Relaxed structures: P63/m Si3N4(10-10) on P21/c Ba2Bi2O5(10-1)

3 cells of Si3N4(10-10) on 1 of Ba2Bi2O5(10-1), with [1-210] along [010]; the film is strained by −0.7% and −1.0% in the plane and +0.6% along its normal. The learned potential PET-MAD placed the film on the substrate, for up to three pairs of terminations. DFT then relaxed up to 6 Å on each side of the interface, with the rest of the substrate held and the rest of the film rigid, and the same atoms of each slab alone.

The interface (16 Ba, 16 Bi, 72 N, 40 O and 54 Si atoms), relaxed in r2SCAN+rVV10:
198
Lattice="7.5427 0 0 0 8.6203 0 0 0 53.76" pbc="T T F"
Ba 0.66 6.762 7.329
O 1.459 0.677 7.446
Bi 2.479 2.457 7.559
O 2.978 6.426 7.847
O 0.318 3.999 7.948
O 4.264 1.748 8.422
Bi 4.588 5.367 8.483
Ba 6.76 1.452 8.681
O 5.864 7.023 8.664
Ba 3.182 8.35 9.644
O 1.994 2.577 9.692
Bi 0.833 4.322 9.992
O 0.628 8.157 10.153
O 3.927 5.553 10.482
O 6.839 3.179 10.794
Bi 6.623 7.065 10.968
O 5.502 0.195 11.248
Ba 4.309 2.9 11.222
Ba 0.582 1.342 12.328
O 1.77 4.078 12.287
Bi 2.849 5.858 12.559
O 3.107 1.109 12.711
O 0 7.272 13.046
O 4.436 4.816 13.381
Bi 4.694 0.066 13.532
O 5.773 1.847 13.805
Ba 6.961 4.582 13.764
O 2.001 5.739 14.827
Ba 3.19 3.003 14.867
Bi 0.923 7.52 15.099
O 0.665 2.77 15.251
O 3.771 0.313 15.586
O 6.878 6.477 15.921
Bi 6.62 1.727 16.072
O 5.541 3.508 16.345
Ba 4.353 6.244 16.304
Ba 0.582 4.665 17.407
O 1.77 7.401 17.367
Bi 2.849 0.561 17.639
O 3.107 4.432 17.791
O 0 1.975 18.125
O 4.436 8.138 18.46
Bi 4.694 3.389 18.612
Ba 6.961 7.905 18.844
O 5.773 5.169 18.884
O 2.001 0.442 19.907
Ba 3.19 6.326 19.947
Bi 0.923 2.222 20.179
O 0.665 6.093 20.331
O 3.771 3.636 20.665
O 6.878 1.179 21
Bi 6.62 5.05 21.152
O 5.57 6.8 21.412
Ba 4.381 0.988 21.478
Ba 0.586 8.002 22.359
O 1.687 2.18 22.575
Bi 2.865 3.939 22.696
O 3.09 7.758 22.878
O 4.444 2.86 23.414
O 7.537 5.31 23.533
Bi 4.744 6.885 23.777
O 5.979 8.545 23.804
Ba 6.781 2.437 24.321
O 2.44 4.208 25.017
Ba 2.758 1.283 25.118
Bi 1.176 5.81 25.189
O 3.847 7.514 25.715
O 4.986 1.732 26.082
O 0.512 1.49 26.58
Ba 4.669 4.372 26.624
O 0.085 4.7 26.642
Bi 5.473 8.466 26.772
Si 0.531 1.706 28.172
Si 0.476 4.586 28.252
N 4.583 0.276 28.738
N 2.15 4.603 28.689
N 4.575 6.054 28.687
N 2.144 1.719 28.784
N 7.28 3.134 28.777
N 4.509 3.162 28.811
N 2.176 7.478 28.848
N 7.301 0.305 28.933
N 7.318 6.017 28.95
Si 0.539 7.471 28.999
Si 3.012 0.333 29.321
Si 2.956 3.155 29.344
Si 3.038 5.999 29.305
Si 5.83 3.15 29.794
Si 5.774 6.01 29.827
Si 5.812 0.312 29.883
N 5.877 1.736 30.806
N 5.893 4.584 30.784
N 5.914 7.464 30.79
N 3.006 0.294 31.078
N 2.906 3.165 31.104
N 2.972 6.022 31.073
Si 3.024 7.465 32.049
Si 3.009 1.733 32.063
Si 3.009 4.593 32.065
Si 5.983 1.73 32.516
Si 5.986 4.592 32.495
Si 5.989 7.465 32.518
N 6.797 0.286 32.989
N 6.799 3.161 32.993
N 6.799 6.029 32.989
N 1.641 1.716 33.123
N 4.375 1.728 33.132
N 1.644 4.599 33.129
N 4.38 4.598 33.127
N 1.64 7.469 33.097
N 4.38 7.469 33.125
Si 0.845 0.284 33.644
Si 0.845 3.157 33.644
Si 0.845 6.031 33.644
Si 4.183 1.729 34.851
Si 4.183 4.602 34.851
Si 4.183 7.476 34.851
N 0.631 0.288 35.358
N 3.379 0.292 35.361
N 0.631 3.162 35.358
N 3.379 3.166 35.361
N 0.631 6.035 35.358
N 3.379 6.039 35.361
N 5.756 1.729 35.564
N 5.756 4.603 35.564
N 5.756 7.476 35.564
Si 6.587 0.292 36.029
Si 6.587 3.166 36.029
Si 6.587 6.039 36.029
Si 2.001 0.29 36.405
Si 2.001 3.163 36.405
Si 2.001 6.037 36.405
N 2.035 1.726 37.363
N 2.035 4.6 37.363
N 2.035 7.473 37.363
N 6.76 0.287 37.752
N 6.76 3.16 37.752
N 6.76 6.034 37.752
Si 6.798 1.724 38.711
Si 6.798 4.598 38.711
Si 6.798 7.471 38.711
Si 2.213 1.723 39.087
Si 2.213 4.596 39.087
Si 2.213 7.47 39.087
N 3.045 0.287 39.548
N 3.045 3.16 39.548
N 3.045 6.034 39.548
N 0.625 1.729 39.756
N 5.419 1.721 39.753
N 0.625 4.602 39.756
N 5.419 4.594 39.753
N 0.625 7.476 39.756
N 5.419 7.468 39.753
Si 4.616 0.284 40.264
Si 4.616 3.157 40.264
Si 4.616 6.031 40.264
Si 0.412 1.729 41.471
Si 0.412 4.602 41.471
Si 0.412 7.476 41.471
N 4.397 0.29 41.987
N 7.154 0.292 41.971
N 4.397 3.163 41.987
N 7.154 3.165 41.971
N 4.397 6.037 41.987
N 7.154 6.038 41.971
N 1.976 1.727 42.196
N 1.976 4.6 42.196
N 1.976 7.474 42.196
Si 2.806 0.29 42.652
Si 2.806 3.163 42.652
Si 2.806 6.037 42.652
Si 5.784 0.29 43.012
Si 5.784 3.164 43.012
Si 5.784 6.037 43.012
N 5.848 1.727 43.964
N 5.848 4.601 43.964
N 5.848 7.474 43.964
N 2.926 0.29 44.388
N 2.926 3.164 44.388
N 2.926 6.037 44.388
Si 3.2 1.727 45.352
Si 3.2 4.6 45.352
Si 3.2 7.474 45.352
Si 5.864 1.727 45.719
Si 5.864 4.601 45.719
Si 5.864 7.474 45.719
N 6.799 0.291 46.135
N 6.799 3.164 46.135
N 6.799 6.037 46.135
Si 0.868 0.289 46.281
N 1.674 1.726 46.342
Si 0.868 3.162 46.281
N 1.674 4.599 46.342
Si 0.868 6.036 46.281
N 1.674 7.473 46.342
N 4.409 1.735 46.429
N 4.409 4.608 46.429
N 4.409 7.482 46.429

The strained slab of P63/m Si3N4(10-10) alone (72 N and 54 Si atoms), relaxed in r2SCAN+rVV10:
126
Lattice="7.5427 0 0 0 8.6203 0 0 0 32" pbc="T T F"
N 6.842 0.276 7.085
N 6.855 3.17 7.1
N 6.855 6.002 7.1
N 3.994 0.276 7.183
N 4.063 3.109 7.173
Si 0.139 4.586 7.22
N 4.063 6.063 7.173
N 1.714 4.586 7.641
Si 7.494 1.712 7.66
Si 7.494 7.46 7.66
N 1.607 1.717 7.795
N 1.607 7.455 7.795
Si 2.595 0.276 8.001
Si 5.342 0.275 8.044
Si 2.653 3.127 7.97
Si 2.652 6.045 7.97
Si 5.364 3.203 8.11
Si 5.364 5.968 8.11
N 5.938 1.72 9.037
N 5.938 7.451 9.037
N 5.686 4.586 9.151
N 2.964 0.276 9.716
N 2.937 3.153 9.701
N 2.937 6.019 9.701
Si 3.018 1.717 10.62
Si 3.024 4.586 10.621
Si 3.018 7.454 10.62
Si 6.014 1.718 10.851
Si 5.975 4.586 10.865
Si 6.014 7.454 10.851
N 6.859 0.276 11.292
N 6.852 3.153 11.303
N 6.852 6.018 11.303
N 4.446 1.717 11.589
N 4.425 4.588 11.622
N 4.446 7.458 11.589
N 1.663 1.711 11.672
N 1.663 4.585 11.673
N 1.663 7.458 11.672
Si 0.847 0.274 12.115
Si 0.847 3.147 12.115
Si 0.847 6.021 12.115
Si 4.186 1.719 13.322
Si 4.186 4.592 13.322
Si 4.186 7.466 13.322
N 0.634 0.278 13.829
N 3.381 0.282 13.832
N 0.634 3.152 13.829
N 3.381 3.156 13.832
N 0.634 6.025 13.829
N 3.381 6.029 13.832
N 5.759 1.719 14.034
N 5.759 4.593 14.034
N 5.759 7.466 14.034
Si 6.59 0.282 14.499
Si 6.59 3.156 14.499
Si 6.59 6.029 14.499
Si 2.003 0.28 14.875
Si 2.003 3.153 14.875
Si 2.003 6.027 14.875
N 2.038 1.717 15.834
N 2.038 4.59 15.834
N 2.038 7.463 15.834
N 6.763 0.277 16.223
N 6.763 3.15 16.223
N 6.763 6.024 16.223
Si 6.8 1.714 17.182
Si 6.8 4.588 17.182
Si 6.8 7.461 17.182
Si 2.215 1.713 17.557
Si 2.215 4.586 17.557
Si 2.215 7.46 17.557
N 3.047 0.277 18.018
N 3.047 3.151 18.018
N 3.047 6.024 18.018
N 0.628 1.719 18.227
N 5.421 1.711 18.224
N 0.628 4.592 18.227
N 5.421 4.584 18.224
N 0.628 7.466 18.227
N 5.421 7.458 18.224
Si 4.619 0.274 18.735
Si 4.619 3.147 18.735
Si 4.619 6.021 18.735
Si 0.415 1.719 19.942
Si 0.415 4.592 19.942
Si 0.415 7.466 19.942
N 7.157 0.282 20.441
N 7.157 3.155 20.441
N 7.157 6.029 20.441
N 4.399 0.28 20.457
N 4.399 3.153 20.457
N 4.399 6.027 20.457
N 1.979 1.717 20.666
N 1.979 4.59 20.666
N 1.979 7.464 20.666
Si 2.809 0.28 21.123
Si 2.809 3.153 21.123
Si 2.809 6.027 21.123
Si 5.787 0.28 21.483
Si 5.787 3.154 21.483
Si 5.787 6.027 21.483
N 5.851 1.717 22.435
N 5.851 4.591 22.435
N 5.851 7.464 22.435
N 2.928 0.281 22.859
N 2.928 3.154 22.859
N 2.928 6.027 22.859
Si 3.203 1.717 23.822
Si 3.203 4.59 23.822
Si 3.203 7.464 23.822
Si 5.866 1.717 24.19
Si 5.866 4.591 24.19
Si 5.866 7.464 24.19
N 6.802 0.281 24.606
N 6.802 3.154 24.606
N 6.802 6.028 24.606
Si 0.87 0.279 24.752
N 1.677 1.716 24.812
Si 0.87 3.152 24.752
N 1.677 4.589 24.812
Si 0.87 6.026 24.752
N 1.677 7.463 24.812
N 4.412 1.725 24.9
N 4.412 4.598 24.9
N 4.412 7.472 24.9
